Relaxed structures from a DFT study of N on Se's site in free-standing monolayer InSe

They can include metastable forms and reference structures, such as a clean host or a free molecule. Learned potentials proposed many of the starting structures, and made any amorphous part.

A slab (In72NSe71, charge +1), relaxed in r2SCAN+rVV10:
144
Lattice="24.0428 0 0 -12.0214 20.8217 0 0 0 21" pbc="T T F"
Se 0.002 2.539 7.7
Se 4.038 2.329 7.827
Se 20.011 2.33 7.825
Se -2.013 5.821 7.831
Se 2.016 5.82 7.832
Se 8.026 2.321 7.913
Se 12.024 2.321 7.92
Se 16.022 2.322 7.912
Se 6.02 5.798 7.897
Se 10.023 5.79 7.921
Se 14.025 5.79 7.92
Se 18.027 5.799 7.898
Se -4.012 9.272 7.901
Se 0.002 9.281 7.87
Se 4.016 9.271 7.899
Se 8.018 9.26 7.92
Se 12.024 9.256 7.928
Se 16.03 9.26 7.921
Se -6.011 12.731 7.921
Se -2.004 12.74 7.904
Se 2.008 12.74 7.903
Se 6.015 12.73 7.918
Se 10.018 12.721 7.931
Se 14.031 12.72 7.932
Se -8.018 16.197 7.939
Se -4.008 16.202 7.915
Se 0.002 16.202 7.913
Se 4.013 16.202 7.912
Se 8.022 16.196 7.933
Se 12.025 16.171 7.897
Se -9.877 19.593 7.876
Se 9.88 19.592 7.877
Se -5.993 19.667 7.903
Se -1.994 19.667 7.908
Se 1.998 19.667 7.905
Se 5.997 19.668 7.899
In 0.001 0.076 8.146
In 2.085 3.535 9.144
In 21.963 3.536 9.143
In 0.001 6.96 9.124
In 8.04 0.009 9.185
In 12.024 0.007 9.192
In 16.006 0.008 9.182
In 4.101 0.087 9.182
In 19.944 0.088 9.181
In 6.023 3.49 9.166
In 10.026 3.48 9.199
In 14.022 3.481 9.198
In 18.026 3.49 9.165
In 8.018 6.946 9.193
In 12.024 6.941 9.204
In 16.028 6.945 9.193
In -4.001 6.956 9.162
In 4.005 6.956 9.162
In -6.007 10.413 9.197
In -1.997 10.421 9.169
In 2.002 10.421 9.168
In 6.011 10.413 9.195
In 10.018 10.399 9.206
In 14.029 10.399 9.208
In 12.024 13.847 9.207
In -8.004 13.865 9.21
In -4.001 13.886 9.193
In 0.002 13.886 9.185
In 4.006 13.886 9.19
In 8.008 13.866 9.207
In 10.041 17.269 9.217
In 14.006 17.272 9.221
In -5.995 17.359 9.197
In -1.999 17.356 9.191
In 2.003 17.357 9.189
In 6.001 17.36 9.192
In -1.796 3.347 11.91
In 1.8 3.347 11.911
In -3.958 6.889 11.95
In 0.002 6.936 11.911
In 3.963 6.89 11.949
In 8.027 0.01 11.971
In 12.024 0.007 11.978
In 16.02 0.009 11.968
In 4.053 0.051 11.962
In 19.994 0.052 11.96
In 5.954 3.478 11.958
In 10.008 3.475 11.985
In 14.039 3.476 11.984
In 18.095 3.477 11.956
In 8.004 6.934 11.979
In 12.024 6.935 11.99
In 16.043 6.934 11.979
In -5.992 10.392 11.983
In -1.994 10.404 11.954
In 1.999 10.404 11.953
In 5.997 10.392 11.981
In 10.014 10.395 11.992
In 14.033 10.395 11.994
In -8.007 13.872 11.996
In -4 13.879 11.978
In 0.002 13.878 11.971
In 4.005 13.879 11.975
In 8.011 13.873 11.993
In 12.024 13.855 11.997
In 10.058 17.328 11.995
In 13.988 17.33 11.999
In -5.999 17.359 11.978
In -2 17.356 11.978
In 2.005 17.356 11.976
In 6.005 17.359 11.973
N 0.002 2.337 12.423
In 0.002 0.361 12.757
Se 3.897 2.336 13.211
Se 7.97 2.324 13.232
Se 16.078 2.323 13.229
Se 20.151 2.336 13.211
Se -1.941 5.686 13.173
Se 1.946 5.687 13.172
Se 5.983 5.777 13.237
Se 18.064 5.776 13.235
Se -3.978 9.212 13.226
Se 0.003 9.23 13.219
Se 3.983 9.213 13.225
Se -1.999 12.714 13.244
Se 2.005 12.714 13.242
Se -8.025 16.22 13.248
Se 0.003 16.195 13.248
Se 4.014 16.199 13.25
Se 8.029 16.219 13.246
Se -6.014 19.679 13.246
Se 6.018 19.678 13.243
Se 9.981 19.692 13.247
Se 12.024 2.319 13.252
Se 10.009 5.785 13.261
Se 14.038 5.785 13.261
Se 8.004 9.246 13.26
Se 16.044 9.245 13.261
Se 12.023 9.25 13.267
Se -6 12.717 13.259
Se 6.005 12.717 13.255
Se 10.015 12.72 13.266
Se 14.031 12.719 13.269
Se -4.008 16.198 13.255
Se 12.023 16.18 13.3
Se -9.977 19.693 13.252
Se -2.004 19.672 13.254
Se 2.009 19.671 13.253

A slab (In72NSe71, charge +1), relaxed in r2SCAN+rVV10:
144
Lattice="24.0428 0 0 -12.0214 20.8217 0 0 0 21" pbc="T T F"
Se 4.039 2.31 7.832
Se 8.026 2.314 7.84
Se 16.018 2.314 7.838
Se 20.006 2.309 7.841
Se -2.012 5.817 7.837
Se 2.015 5.816 7.828
Se 6.026 5.792 7.823
Se 18.019 5.793 7.824
Se -4.011 9.265 7.838
Se 0.001 9.287 7.798
Se 4.013 9.264 7.839
Se -2.004 12.731 7.842
Se 2.006 12.731 7.841
Se -8.006 16.185 7.837
Se -4.002 16.192 7.842
Se 0.001 16.196 7.842
Se 4.004 16.192 7.842
Se 8.008 16.186 7.837
Se 12.023 16.178 7.823
Se -9.994 19.643 7.849
Se -5.982 19.65 7.799
Se 5.983 19.65 7.797
Se -1.997 19.664 7.842
Se 1.999 19.664 7.842
Se 0.003 2.319 7.875
Se 12.022 2.317 7.858
Se 10.022 5.786 7.863
Se 14.023 5.786 7.862
Se 8.018 9.257 7.862
Se 12.022 9.254 7.866
Se 16.026 9.257 7.862
Se -6.012 12.724 7.857
Se 6.014 12.724 7.857
Se 10.018 12.721 7.863
Se 14.027 12.721 7.863
Se 9.997 19.642 7.851
In 12.022 0 9.124
In 2.049 3.5 9.057
In 6.043 3.491 9.109
In 10.022 3.471 9.133
In 14.023 3.472 9.133
In 17.998 3.492 9.11
In 22.002 3.498 9.055
In 8.019 6.943 9.131
In 12.022 6.943 9.142
In 16.025 6.944 9.131
In 0.005 6.996 9.077
In 4.039 6.958 9.107
In 20.003 6.961 9.109
In -6.012 10.413 9.132
In -2.002 10.419 9.108
In 2.003 10.42 9.108
In 6.013 10.413 9.132
In 10.021 10.41 9.142
In 14.024 10.409 9.142
In -8.012 13.878 9.133
In -4.005 13.883 9.123
In 0.001 13.885 9.119
In 4.007 13.883 9.123
In 8.014 13.879 9.132
In 12.022 13.875 9.131
In -6.003 17.349 9.109
In 6.004 17.35 9.109
In 10.019 17.307 9.11
In 14.027 17.308 9.109
In -1.999 17.351 9.12
In 2.001 17.351 9.12
In -7.959 20.803 9.081
In -3.999 20.818 9.109
In 4.001 20.818 9.109
In 7.961 20.797 9.083
In 12.024 20.785 9.052
In 8.012 -0.001 11.896
In 12.022 0.002 11.908
In 16.031 0 11.896
In 0.002 0.25 11.893
In -1.79 3.351 11.885
In 1.796 3.353 11.881
In 5.981 3.486 11.89
In 10.005 3.469 11.92
In 14.039 3.469 11.92
In 18.059 3.487 11.89
In 4.005 6.906 11.888
In 8.008 6.937 11.918
In 12.022 6.939 11.928
In 16.036 6.937 11.919
In 20.037 6.909 11.889
In 0.005 6.982 11.856
In -6.002 10.4 11.92
In -2.001 10.409 11.895
In 2.001 10.409 11.895
In 6.003 10.4 11.919
In 10.017 10.411 11.928
In 14.027 10.411 11.928
In -8.018 13.893 11.92
In -4.007 13.881 11.908
In 0.001 13.881 11.905
In 4.008 13.881 11.907
In 8.019 13.893 11.92
In 12.022 13.887 11.919
In -6.011 17.355 11.896
In -2.002 17.352 11.905
In 2.004 17.352 11.905
In 6.013 17.355 11.896
In 10.046 17.361 11.889
In 13.999 17.362 11.888
In -7.972 20.809 11.86
In 7.974 20.803 11.861
N 0.002 2.318 12.332
Se 3.908 2.314 13.082
Se 20.135 2.313 13.075
Se -1.949 5.702 13.074
Se 1.953 5.701 13.082
Se 10.065 19.749 13.067
Se -10.062 19.75 13.066
Se 7.972 2.312 13.171
Se 12.022 2.314 13.184
Se 16.071 2.312 13.173
Se 5.994 5.775 13.193
Se 10.01 5.781 13.194
Se 14.034 5.781 13.195
Se 18.05 5.775 13.194
Se -3.984 9.219 13.171
Se 0 9.249 13.181
Se 3.985 9.217 13.169
Se 8.007 9.249 13.194
Se 16.037 9.249 13.195
Se 12.022 9.254 13.203
Se -6.01 12.724 13.183
Se -2.003 12.716 13.176
Se 2.005 12.717 13.176
Se 6.011 12.724 13.183
Se 10.019 12.733 13.194
Se 14.025 12.733 13.195
Se -8.032 16.231 13.174
Se -4.014 16.199 13.176
Se 0.001 16.195 13.181
Se 4.015 16.199 13.176
Se 8.034 16.231 13.174
Se 12.023 16.213 13.196
Se -6.014 19.668 13.184
Se -2.01 19.67 13.177
Se 2.011 19.67 13.177
Se 6.014 19.667 13.185

A slab (In72NSe71, charge +2, net moment 3 μB), relaxed in HSE06:
144
Lattice="24.2335 0 0 -12.1167 20.9868 0 0 0 21" pbc="T T F"
Se -0.003 2.33 7.743
Se 4.045 2.325 7.896
Se 8.089 2.324 7.931
Se 12.111 2.327 7.921
Se 16.13 2.321 7.934
Se 20.18 2.321 7.902
Se -2.015 5.843 7.904
Se 2.015 5.841 7.893
Se 10.103 5.827 7.933
Se 14.119 5.826 7.93
Se -4.042 9.349 7.939
Se 4.037 9.342 7.929
Se 8.077 9.334 7.932
Se 12.112 9.325 7.933
Se 16.148 9.337 7.932
Se -0.001 9.356 7.871
Se -6.057 12.826 7.921
Se -2.021 12.838 7.908
Se 2.016 12.836 7.911
Se 6.05 12.823 7.921
Se 10.084 12.812 7.931
Se 14.14 12.813 7.934
Se -8.061 16.311 7.94
Se -4.029 16.316 7.908
Se -0.003 16.322 7.91
Se 4.022 16.315 7.908
Se 8.054 16.307 7.935
Se -10.085 19.82 7.902
Se -6.035 19.807 7.871
Se -2.012 19.813 7.91
Se 2.004 19.812 7.908
Se 6.028 19.804 7.873
Se 10.08 19.815 7.897
Se 6.066 5.836 7.971
Se 18.159 5.836 7.996
Se 12.112 16.307 8.002
In -0.005 0.042 9.063
In -1.985 3.475 9.062
In 1.981 3.479 9.063
In 18.155 3.466 9.15
In -4.021 7.019 9.149
In 0.008 7.046 9.13
In -10.067 17.496 9.147
In 10.056 17.493 9.149
In -8.032 20.969 9.13
In 8.03 20.959 9.129
In 6.065 3.478 9.152
In 10.107 3.496 9.186
In 14.11 3.496 9.187
In 4.022 7.014 9.153
In 8.106 7.013 9.184
In 12.11 7 9.195
In 16.105 7.018 9.184
In -1.999 10.52 9.163
In 2.005 10.515 9.163
In 6.06 10.503 9.187
In 10.097 10.484 9.195
In 14.124 10.484 9.195
In 18.162 10.509 9.187
In 12.11 13.935 9.184
In -4.034 13.995 9.176
In -0.002 13.999 9.172
In 4.03 13.993 9.177
In 8.061 13.97 9.187
In 16.164 13.971 9.187
In -6.023 17.495 9.163
In -2.013 17.484 9.172
In 2.007 17.483 9.172
In 6.02 17.489 9.164
In -4.028 20.963 9.163
In -0.003 20.98 9.176
In 4.019 20.956 9.163
In -0.004 0.228 11.897
In -1.824 3.384 11.899
In 1.821 3.387 11.903
In 0.008 7.029 11.922
In -8.046 20.978 11.921
In 8.045 20.968 11.92
In 6.016 3.476 11.965
In 10.094 3.494 11.988
In 14.123 3.494 11.989
In 18.206 3.464 11.967
In -3.994 6.976 11.968
In 3.996 6.972 11.965
In 8.096 7.007 11.988
In 12.11 6.998 11.996
In 16.115 7.013 11.988
In -6.063 10.498 11.988
In -1.997 10.509 11.964
In 2.003 10.505 11.965
In 6.051 10.493 11.988
In 10.094 10.485 11.996
In 14.126 10.486 11.996
In 12.11 13.946 11.989
In -8.074 13.984 11.988
In -4.034 13.994 11.977
In -0.002 13.996 11.974
In 4.031 13.993 11.978
In 8.066 13.983 11.988
In -10.091 17.541 11.968
In -6.032 17.502 11.963
In -2.016 17.486 11.974
In 2.011 17.485 11.974
In 6.028 17.496 11.964
In 10.08 17.538 11.967
In -4.038 20.967 11.964
In -0.003 20.981 11.977
In 4.03 20.96 11.964
N -0.002 2.332 12.359
Se 3.921 2.332 13.131
Se 20.307 2.329 13.122
Se -1.958 5.731 13.122
Se 1.959 5.729 13.135
Se 18.187 5.819 13.144
Se 12.113 16.34 13.137
Se -10.154 19.925 13.122
Se 10.15 19.922 13.126
Se 8.042 2.323 13.202
Se 12.111 2.323 13.243
Se 16.179 2.32 13.2
Se 6.037 5.819 13.168
Se 10.092 5.822 13.246
Se 14.13 5.822 13.25
Se -4.017 9.307 13.195
Se -0.001 9.314 13.229
Se 4.012 9.301 13.204
Se 8.067 9.327 13.247
Se 16.157 9.33 13.248
Se -6.054 12.828 13.242
Se -2.019 12.824 13.232
Se 2.014 12.822 13.23
Se 6.047 12.825 13.243
Se 10.085 12.824 13.248
Se 14.139 12.825 13.245
Se -4.04 16.325 13.232
Se -0.003 16.322 13.234
Se 4.034 16.324 13.233
Se -8.084 16.353 13.192
Se 8.078 16.351 13.199
Se -6.071 19.828 13.229
Se -2.025 19.819 13.23
Se 2.018 19.817 13.233
Se 6.066 19.826 13.227
Se 12.112 9.325 13.258

A slab (In72NSe71, charge +1), relaxed in HSE06:
144
Lattice="24.2335 0 0 -12.1167 20.9868 0 0 0 21" pbc="T T F"
Se 0 2.544 7.702
Se 4.065 2.351 7.871
Se 20.169 2.351 7.87
Se 6.065 5.845 7.94
Se 18.169 5.845 7.94
Se -2.027 5.858 7.882
Se 2.028 5.858 7.882
Se -4.044 9.342 7.944
Se 4.044 9.342 7.944
Se 0 9.352 7.915
Se -2.022 12.84 7.946
Se 2.022 12.84 7.946
Se 12.117 16.299 7.936
Se 9.96 19.75 7.874
Se -9.96 19.75 7.876
Se -6.045 19.826 7.939
Se -2.013 19.825 7.947
Se 2.013 19.825 7.947
Se 6.045 19.825 7.938
Se 8.087 2.342 7.951
Se 12.117 2.341 7.962
Se 16.147 2.342 7.951
Se 10.1 5.837 7.965
Se 14.134 5.837 7.965
Se 8.078 9.334 7.965
Se 12.117 9.33 7.973
Se 16.155 9.334 7.965
Se -6.061 12.831 7.962
Se 6.061 12.831 7.962
Se 10.095 12.821 7.971
Se 14.139 12.821 7.972
Se -8.085 16.327 7.975
Se -4.042 16.33 7.952
Se 0 16.331 7.953
Se 4.042 16.33 7.952
Se 8.085 16.327 7.974
In 0 0.065 8.061
In 8.1 0.011 9.2
In 12.117 0.008 9.21
In 16.134 0.011 9.2
In 4.122 0.084 9.191
In 20.112 0.084 9.189
In 2.083 3.548 9.165
In 6.069 3.519 9.185
In 10.102 3.508 9.219
In 14.131 3.508 9.219
In 18.165 3.519 9.185
In 22.15 3.548 9.165
In -4.033 7.008 9.185
In 0 7.014 9.152
In 4.033 7.008 9.185
In 8.079 7.001 9.215
In 12.117 6.997 9.226
In 16.155 7.001 9.215
In -6.055 10.495 9.218
In -2.014 10.503 9.191
In 2.014 10.503 9.191
In 6.055 10.495 9.218
In 10.095 10.482 9.228
In 14.139 10.482 9.228
In -8.071 13.977 9.226
In -4.035 13.996 9.211
In 0 13.997 9.205
In 4.035 13.996 9.21
In 8.071 13.977 9.226
In 12.117 13.955 9.224
In 10.12 17.421 9.225
In 14.114 17.421 9.226
In -6.045 17.498 9.21
In -2.017 17.495 9.208
In 2.017 17.495 9.208
In 6.045 17.498 9.209
In -1.79 3.359 11.95
In 8.086 0.013 12
In 12.117 0.008 12.011
In 16.148 0.013 12
In 4.074 0.053 11.987
In 20.159 0.053 11.986
In 1.79 3.359 11.95
In 5.999 3.507 11.99
In 10.085 3.504 12.02
In 14.149 3.504 12.02
In 18.234 3.507 11.99
In -3.989 6.943 11.986
In 3.99 6.943 11.986
In 0 6.987 11.953
In 8.064 6.99 12.016
In 12.117 6.991 12.027
In 16.169 6.99 12.015
In -6.041 10.476 12.018
In -2.012 10.486 11.991
In 2.012 10.486 11.991
In 6.042 10.476 12.018
In 10.091 10.48 12.029
In 14.143 10.48 12.029
In -8.075 13.987 12.026
In -4.034 13.991 12.01
In 0 13.99 12.005
In 4.034 13.991 12.01
In 8.075 13.987 12.026
In 12.117 13.967 12.028
In -6.051 17.5 12.005
In -2.019 17.495 12.009
In 2.02 17.495 12.009
In 6.051 17.5 12.004
In 10.138 17.482 12.02
In 14.095 17.482 12.021
N 0 2.339 12.458
In 0 0.378 12.842
Se 8.03 2.343 13.243
Se 16.203 2.343 13.243
Se 3.924 2.354 13.214
Se 20.31 2.354 13.213
Se -1.959 5.725 13.184
Se 1.959 5.725 13.184
Se -4.013 9.286 13.24
Se 0 9.303 13.236
Se 4.013 9.286 13.24
Se -6.069 19.838 13.248
Se 6.07 19.839 13.247
Se 12.117 2.338 13.264
Se 6.028 5.822 13.251
Se 10.086 5.831 13.275
Se 14.147 5.831 13.274
Se 18.206 5.822 13.25
Se 8.065 9.32 13.275
Se 12.117 9.326 13.281
Se 16.169 9.32 13.275
Se -6.052 12.822 13.267
Se -2.018 12.817 13.256
Se 2.018 12.817 13.255
Se 6.052 12.822 13.267
Se 10.094 12.825 13.28
Se 14.139 12.825 13.28
Se -4.046 16.33 13.262
Se 0 16.326 13.258
Se 4.046 16.33 13.262
Se 12.117 16.318 13.298
Se -8.097 16.356 13.251
Se 8.097 16.357 13.25
Se -2.024 19.83 13.262
Se 2.025 19.83 13.262
Se -10.064 19.861 13.27
Se 10.065 19.861 13.268

A slab (In72NSe71, charge +1), relaxed in HSE06:
144
Lattice="24.2335 0 0 -12.1167 20.9868 0 0 0 21" pbc="T T F"
Se 4.069 2.328 7.843
Se 6.073 5.839 7.837
Se 18.161 5.839 7.837
Se -2.028 5.862 7.848
Se 2.029 5.861 7.839
Se 0 9.359 7.812
Se 12.117 16.305 7.835
Se -6.03 19.806 7.813
Se 6.031 19.806 7.812
Se 0.001 2.337 7.879
Se 8.089 2.332 7.854
Se 12.117 2.336 7.87
Se 16.145 2.332 7.853
Se 20.165 2.328 7.852
Se 10.101 5.832 7.874
Se 14.133 5.832 7.875
Se -4.044 9.337 7.852
Se 4.044 9.337 7.852
Se 8.081 9.33 7.874
Se 12.117 9.327 7.878
Se 16.153 9.33 7.875
Se -6.061 12.824 7.87
Se -2.021 12.831 7.854
Se 2.021 12.832 7.853
Se 6.061 12.824 7.868
Se 10.097 12.821 7.875
Se 14.137 12.821 7.875
Se -8.071 16.314 7.852
Se -4.035 16.32 7.855
Se 0 16.324 7.855
Se 4.036 16.32 7.854
Se 8.072 16.314 7.851
Se -10.073 19.799 7.864
Se -2.013 19.82 7.855
Se 2.014 19.82 7.855
Se 10.075 19.799 7.864
In 2.062 3.527 9.038
In 22.177 3.525 9.035
In 12.118 20.954 9.027
In 12.117 0.001 9.115
In 6.09 3.519 9.099
In 10.102 3.5 9.125
In 14.132 3.5 9.126
In 18.14 3.521 9.101
In 4.071 7.013 9.098
In 8.084 6.999 9.122
In 12.117 6.998 9.134
In 16.15 7 9.123
In 20.161 7.015 9.1
In 0.004 7.051 9.072
In -6.061 10.496 9.125
In -2.018 10.502 9.1
In 2.019 10.503 9.099
In 6.062 10.496 9.124
In 10.1 10.491 9.133
In 14.134 10.491 9.134
In -8.076 13.987 9.125
In -4.038 13.992 9.115
In 0.001 13.994 9.11
In 4.039 13.992 9.114
In 8.077 13.986 9.124
In 12.117 13.982 9.123
In 10.099 17.442 9.101
In 14.136 17.442 9.102
In -6.05 17.486 9.102
In -2.016 17.488 9.111
In 2.017 17.488 9.111
In 6.051 17.486 9.101
In -8.021 20.968 9.076
In -4.03 20.983 9.101
In 4.031 20.983 9.101
In 8.022 20.963 9.077
In 8.075 0 11.903
In 12.117 0.002 11.914
In 16.159 0 11.903
In 0.002 0.268 11.91
In -1.792 3.371 11.897
In 1.796 3.372 11.89
In 6.025 3.513 11.894
In 10.084 3.497 11.927
In 14.149 3.497 11.927
In 18.205 3.516 11.895
In 0.003 7.032 11.863
In 4.034 6.959 11.892
In 8.071 6.992 11.925
In 12.117 6.995 11.934
In 16.162 6.992 11.926
In 20.197 6.961 11.894
In -6.05 10.482 11.927
In -2.017 10.49 11.901
In 2.017 10.491 11.901
In 6.051 10.482 11.925
In 10.097 10.492 11.934
In 14.137 10.493 11.934
In -8.082 14.002 11.927
In -4.039 13.991 11.914
In 0 13.99 11.91
In 4.04 13.99 11.913
In 8.083 14.002 11.926
In 12.117 13.996 11.926
In -6.059 17.493 11.903
In -2.02 17.49 11.911
In 2.02 17.49 11.911
In 6.06 17.493 11.902
In 10.127 17.498 11.894
In 14.108 17.499 11.894
In -8.038 20.976 11.867
In 8.039 20.972 11.867
N 0.001 2.334 12.333
Se -10.147 19.912 13.048
Se 10.149 19.911 13.047
Se 3.931 2.334 13.064
Se 20.302 2.334 13.059
Se -1.964 5.74 13.059
Se 1.965 5.738 13.064
Se 8.033 2.332 13.155
Se 12.117 2.333 13.17
Se 16.2 2.332 13.156
Se 6.039 5.819 13.175
Se 10.089 5.827 13.18
Se 14.145 5.827 13.181
Se 18.195 5.82 13.179
Se -4.015 9.29 13.155
Se 0.001 9.319 13.164
Se 4.016 9.289 13.153
Se 8.07 9.322 13.18
Se 12.117 9.327 13.188
Se 16.163 9.322 13.181
Se -6.058 12.825 13.169
Se -2.019 12.816 13.161
Se 2.02 12.816 13.161
Se 6.058 12.824 13.168
Se 10.098 12.833 13.18
Se 14.136 12.834 13.18
Se -4.046 16.328 13.161
Se 0.001 16.323 13.164
Se 4.047 16.327 13.16
Se 12.117 16.342 13.181
Se -8.098 16.361 13.158
Se 8.098 16.36 13.157
Se -6.064 19.825 13.168
Se -2.026 19.826 13.162
Se 2.027 19.826 13.162
Se 6.064 19.825 13.169

A slab (In72NSe71, net moment 1 μB), relaxed in HSE06:
144
Lattice="24.2335 0 0 -12.1167 20.9868 0 0 0 21" pbc="T T F"
Se 0 2.332 7.751
Se 4.051 2.328 7.864
Se 8.079 2.335 7.924
Se 12.117 2.336 7.937
Se 16.154 2.335 7.924
Se 20.183 2.329 7.865
Se -2.023 5.842 7.864
Se 2.023 5.843 7.863
Se 6.063 5.832 7.913
Se 10.099 5.831 7.941
Se 14.135 5.831 7.941
Se 18.17 5.832 7.914
Se -4.042 9.327 7.924
Se 0 9.344 7.89
Se 4.042 9.328 7.924
Se 8.08 9.328 7.941
Se 12.117 9.327 7.948
Se 16.154 9.328 7.941
Se -6.062 12.823 7.937
Se -2.021 12.829 7.922
Se 2.021 12.829 7.921
Se 6.062 12.823 7.936
Se 10.098 12.823 7.941
Se 14.136 12.823 7.941
Se -8.08 16.32 7.924
Se -4.037 16.32 7.922
Se 0 16.323 7.925
Se 4.037 16.32 7.922
Se 8.08 16.32 7.924
Se 12.117 16.317 7.913
Se -10.09 19.812 7.866
Se -6.045 19.813 7.891
Se -2.016 19.821 7.922
Se 2.015 19.821 7.922
Se 6.045 19.813 7.891
Se 10.089 19.812 7.866
In -0.001 0.034 9.07
In -1.99 3.482 9.068
In 1.991 3.483 9.066
In 0 7.001 9.121
In -8.074 20.984 9.122
In 8.073 20.984 9.122
In 12.117 -0.001 9.181
In 6.044 3.495 9.158
In 10.094 3.497 9.19
In 14.14 3.497 9.19
In 18.19 3.495 9.158
In -4.03 6.984 9.157
In 4.03 6.985 9.157
In 8.073 6.993 9.187
In 12.117 6.994 9.199
In 16.161 6.993 9.188
In -6.056 10.491 9.19
In -2.016 10.493 9.166
In 2.016 10.493 9.166
In 6.056 10.491 9.189
In 10.096 10.494 9.198
In 14.137 10.494 9.199
In -8.079 13.995 9.19
In -4.039 13.992 9.181
In 0 13.991 9.177
In 4.039 13.991 9.181
In 8.079 13.995 9.189
In 12.117 13.997 9.187
In -10.103 17.502 9.158
In -6.057 17.493 9.166
In -2.02 17.489 9.177
In 2.02 17.489 9.177
In 6.057 17.493 9.166
In 10.103 17.502 9.158
In -4.042 20.984 9.166
In 4.042 20.984 9.166
In 4.031 0.005 11.921
In 20.204 0.005 11.92
In 0.001 0.219 11.888
In -1.83 3.389 11.884
In 1.83 3.39 11.882
In 0.001 6.985 11.919
In 8.065 0 11.965
In 12.117 0.001 11.98
In 16.169 0 11.965
In 5.993 3.493 11.957
In 10.08 3.494 11.989
In 14.154 3.494 11.99
In 18.24 3.493 11.957
In -4.003 6.942 11.957
In 4.002 6.941 11.956
In 8.063 6.987 11.987
In 12.117 6.991 11.998
In 16.171 6.987 11.987
In -6.047 10.48 11.989
In -2.013 10.482 11.965
In 2.014 10.482 11.965
In 6.047 10.48 11.989
In 10.094 10.495 11.998
In 14.14 10.495 11.998
In -8.083 14.008 11.99
In -4.039 13.991 11.98
In 0 13.987 11.977
In 4.04 13.991 11.979
In 8.084 14.008 11.989
In 12.117 14.008 11.987
In -10.126 17.547 11.957
In -6.065 17.5 11.965
In -2.023 17.491 11.977
In 2.023 17.491 11.977
In 6.066 17.5 11.965
In 10.126 17.548 11.957
N 0 2.332 12.361
Se 3.92 2.336 13.155
Se 8.029 2.334 13.213
Se 12.117 2.333 13.233
Se 16.205 2.334 13.213
Se 20.313 2.335 13.155
Se -1.963 5.726 13.155
Se 1.964 5.726 13.155
Se 6.031 5.814 13.224
Se 10.087 5.826 13.243
Se 14.147 5.826 13.243
Se 18.203 5.814 13.225
Se -4.016 9.284 13.213
Se 0 9.297 13.211
Se 4.017 9.283 13.212
Se 8.07 9.32 13.243
Se 12.117 9.327 13.249
Se 16.164 9.32 13.243
Se -6.059 12.824 13.233
Se -2.019 12.813 13.226
Se 2.02 12.813 13.226
Se 6.059 12.824 13.232
Se 10.099 12.836 13.243
Se 14.134 12.836 13.243
Se -4.049 16.329 13.226
Se 0 16.323 13.227
Se 4.049 16.329 13.226
Se -8.104 16.364 13.213
Se 8.104 16.364 13.212
Se 12.117 16.354 13.225
Se -6.084 19.836 13.212
Se -2.029 19.827 13.226
Se 2.03 19.827 13.226
Se 6.084 19.836 13.211
Se -10.158 19.92 13.155
Se 10.159 19.921 13.156
